Relaxed structures: CsCrS2

In CsCrS2, the spins of the Cr atoms were started parallel, alternating in sign from one plane of Cr to the next, or absent. Indices refer to the conventional cell of the ordered crystal (Immm). The atoms, the lattice and the sizes of the moments relaxed in each state.

CsCrS2 (Immm), spins ferromagnetic, relaxed in r2SCAN (VASP):
{"group": "Immm", "cell": {"a": 5.821, "b": 7.182, "c": 11.859}, "sites": [["Cr", "4e", 0.2482, 0, 0], ["Cs", "4i", 0, 0, 0.3236], ["S", "4g", 0, 0.2421, 0], ["S", "4j", 0, 0.5, 0.3536]]}

CsCrS2 (Immm), spins ferromagnetic, relaxed in PBEsol (GPAW):
{"group": "Immm", "cell": {"a": 5.346, "b": 7.004, "c": 11.63}, "sites": [["Cr", "4e", 0.2486, 0, 0], ["Cs", "4i", 0, 0, 0.3302], ["S", "4g", 0, 0.2427, 0], ["S", "4j", 0, 0.5, 0.3538]]}

CsCrS2 (Immm), spins alternating (001) planes, relaxed in r2SCAN (VASP):
{"group": "Immm", "cell": {"a": 5.801, "b": 7.18, "c": 11.91}, "sites": [["Cr", "4e", 0.2481, 0, 0], ["Cs", "4i", 0, 0, 0.3241], ["S", "4g", 0, 0.2428, 0], ["S", "4j", 0, 0.5, 0.354]]}

CsCrS2 (Immm), spins alternating (001) planes, relaxed in PBEsol (GPAW):
{"group": "Immm", "cell": {"a": 5.341, "b": 7.003, "c": 11.652}, "sites": [["Cr", "4e", 0.2486, 0, 0], ["Cs", "4i", 0, 0, 0.3304], ["S", "4g", 0, 0.2429, 0], ["S", "4j", 0, 0.5, 0.3538]]}

CsCrS2 (Immm), spins alternating (100) planes, relaxed in r2SCAN (VASP):
{"group": "Immm", "cell": {"a": 5.788, "b": 7.21, "c": 11.739}, "sites": [["Cr", "4e", 0.2484, 0, 0], ["Cs", "4i", 0, 0, 0.3229], ["S", "4g", 0, 0.2366, 0], ["S", "4j", 0, 0.5, 0.355]]}

CsCrS2 (Immm), spins alternating (100) planes, relaxed in PBEsol (GPAW):
{"group": "Immm", "cell": {"a": 5.405, "b": 7.042, "c": 11.626}, "sites": [["Cr", "4e", 0.2486, 0, 0], ["Cs", "4i", 0, 0, 0.3279], ["S", "4g", 0, 0.2424, 0], ["S", "4j", 0, 0.5, 0.3536]]}

CsCrS2 (Immm), no spin, relaxed in r2SCAN (VASP):
{"group": "Immm", "cell": {"a": 5.384, "b": 7.167, "c": 11.918}, "sites": [["Cr", "4e", 0.2496, 0, 0], ["Cs", "4i", 0, 0, 0.3307], ["S", "4g", 0, 0.238, 0], ["S", "4j", 0, 0.5, 0.356]]}

CsCrS2 (Immm), no spin, relaxed in PBEsol (GPAW):
{"group": "Immm", "cell": {"a": 5.326, "b": 7.001, "c": 11.652}, "sites": [["Cr", "4e", 0.2497, 0, 0], ["Cs", "4i", 0, 0, 0.3301], ["S", "4g", 0, 0.2428, 0], ["S", "4j", 0, 0.5, 0.3534]]}
